Relaxed surfaces of InNHf3 (Pm-3m)

Miller indices refer to the conventional cell with roughly a = 4.5 Å. A slab's termination, or an adsorbate's site, needn't be the most stable one. Unless it was free, the lattice is the bulk crystal's, which may come from another functional.

A (100) slab (9 Hf, 3 In and 3 N atoms), relaxed in r2SCAN with the first 5 atoms held:
15
Lattice="4.4525 0 0 0 4.4525 0 0 0 26.1313" pbc="T T F"
In 0 0 11.953
Hf 2.226 2.226 11.953
Hf 2.226 0 14.179
Hf 0 2.226 14.179
N 2.226 2.226 14.179
In 0 0 7.522
Hf 2.226 2.226 7.6
N 2.226 2.226 9.674
Hf 2.226 0 9.837
Hf 0 2.226 9.837
In 0 0 16.429
Hf 2.226 2.226 16.404
Hf 2.226 0 18.539
Hf 0 2.226 18.539
N 2.226 2.226 18.815

A (111) slab (36 Hf, 12 In and 12 N atoms), relaxed in r2SCAN with the first 22 atoms held:
60
Lattice="6.2968 0 0 0 10.9064 0 0 0 30.4239" pbc="T T F"
N 0 3.635 12.641
N 3.148 9.089 12.641
Hf 0 1.818 13.927
In 3.148 1.818 13.927
Hf 1.574 4.544 13.927
Hf 4.723 4.544 13.927
In 0 7.271 13.927
Hf 3.148 7.271 13.927
Hf 1.574 9.997 13.927
Hf 4.723 9.997 13.927
N 0 0 15.212
N 3.148 5.453 15.212
Hf 1.574 0.909 16.497
Hf 4.723 0.909 16.497
In 0 3.635 16.497
Hf 3.148 3.635 16.497
Hf 1.574 6.362 16.497
Hf 4.723 6.362 16.497
Hf 0 9.089 16.497
In 3.148 9.089 16.497
N 3.148 1.818 17.783
N 0 7.271 17.783
N 0 10.9 7.926
In 0 3.668 8.644
Hf 1.617 0.926 8.714
Hf 4.68 0.926 8.714
Hf 0 9.031 8.713
In 3.148 9.053 8.7
Hf 3.148 3.609 8.845
Hf 1.535 6.388 8.813
Hf 4.761 6.388 8.813
N 3.148 1.816 10.04
N 0 7.276 10.067
In 0 0.008 11.313
In 3.148 5.453 11.301
Hf 3.148 10.903 11.349
Hf 1.574 2.719 11.372
Hf 4.723 2.719 11.372
Hf 0 5.46 11.384
Hf 1.57 8.19 11.366
Hf 4.727 8.19 11.366
Hf 3.148 10.899 19.04
In 0 0 19.123
Hf 1.574 2.734 19.052
Hf 4.723 2.734 19.052
In 3.148 5.445 19.111
Hf 0 5.457 19.075
Hf 1.579 8.17 19.058
Hf 4.718 8.17 19.058
N 0 3.637 20.384
N 3.148 9.083 20.357
Hf 0 1.844 21.579
Hf 1.613 9.972 21.611
Hf 4.684 9.972 21.611
Hf 1.532 4.527 21.71
Hf 4.765 4.527 21.71
In 0 7.307 21.723
Hf 3.148 7.329 21.711
In 3.148 1.785 21.78
N 3.148 5.46 22.498

A (110) slab (30 Hf, 10 In and 10 N atoms), relaxed in r2SCAN with the first 26 atoms held:
50
Lattice="6.2968 0 0 0 8.905 0 0 0 30.742" pbc="T T F"
Hf 0 0 12.223
In 3.148 0 12.223
N 0 2.226 12.223
Hf 0 4.453 12.223
In 3.148 4.453 12.223
N 0 6.679 12.223
Hf 1.574 2.226 13.797
Hf 4.723 2.226 13.797
Hf 1.574 6.679 13.797
Hf 4.723 6.679 13.797
In 0 0 15.371
Hf 3.148 0 15.371
N 3.148 2.226 15.371
In 0 4.453 15.371
Hf 3.148 4.453 15.371
N 3.148 6.679 15.371
Hf 1.574 2.226 16.945
Hf 4.723 2.226 16.945
Hf 1.574 6.679 16.945
Hf 4.723 6.679 16.945
Hf 0 0 18.519
In 3.148 0 18.519
N 0 2.226 18.519
Hf 0 4.453 18.519
In 3.148 4.453 18.519
N 0 6.679 18.519
Hf 1.671 6.679 7.663
Hf 4.626 6.679 7.663
Hf 3.148 0.117 9.041
Hf 3.148 4.335 9.041
In 0 4.475 8.998
In 0 8.882 8.998
N 3.148 2.226 9.154
N 3.148 6.679 9.17
Hf 1.511 2.226 10.586
Hf 4.786 2.226 10.586
Hf 1.57 6.679 10.69
Hf 4.727 6.679 10.69
Hf 1.57 2.226 20.052
Hf 4.727 2.226 20.052
Hf 1.511 6.679 20.156
Hf 4.786 6.679 20.156
N 3.148 2.226 21.572
N 3.148 6.679 21.588
In 0 0.023 21.744
In 0 4.43 21.744
Hf 3.148 4.57 21.701
Hf 3.148 8.788 21.701
Hf 1.671 2.226 23.079
Hf 4.626 2.226 23.079

A (211) slab (18 Hf, 6 In and 6 N atoms), relaxed in r2SCAN with the first 10 atoms held:
30
Lattice="6.2968 0 0 0 7.712 0 0 0 24.9975" pbc="T T F"
Hf 1.574 2.571 11.135
Hf 4.723 2.571 11.135
N 0 1.285 12.044
In 0 5.141 12.044
Hf 3.148 5.141 12.044
Hf 1.574 0 12.953
Hf 4.723 0 12.953
Hf 0 2.571 13.862
In 3.148 2.571 13.862
N 3.148 6.427 13.862
Hf 1.588 0.144 7.806
Hf 4.709 0.144 7.806
In 0 2.608 8.344
Hf 3.148 2.779 8.285
N 0 6.411 8.294
Hf 1.552 5.162 9.228
Hf 4.745 5.162 9.228
N 3.148 3.837 10.151
In 3.148 0.021 10.287
Hf 0 7.628 10.308
Hf 1.561 5.121 14.708
Hf 4.736 5.121 14.708
N 0 3.823 15.687
In 0 7.705 15.678
Hf 3.148 7.568 15.789
Hf 1.535 2.546 16.657
Hf 4.761 2.546 16.657
N 3.148 1.402 17.087
Hf 0 5.14 17.289
In 3.148 5.008 17.442
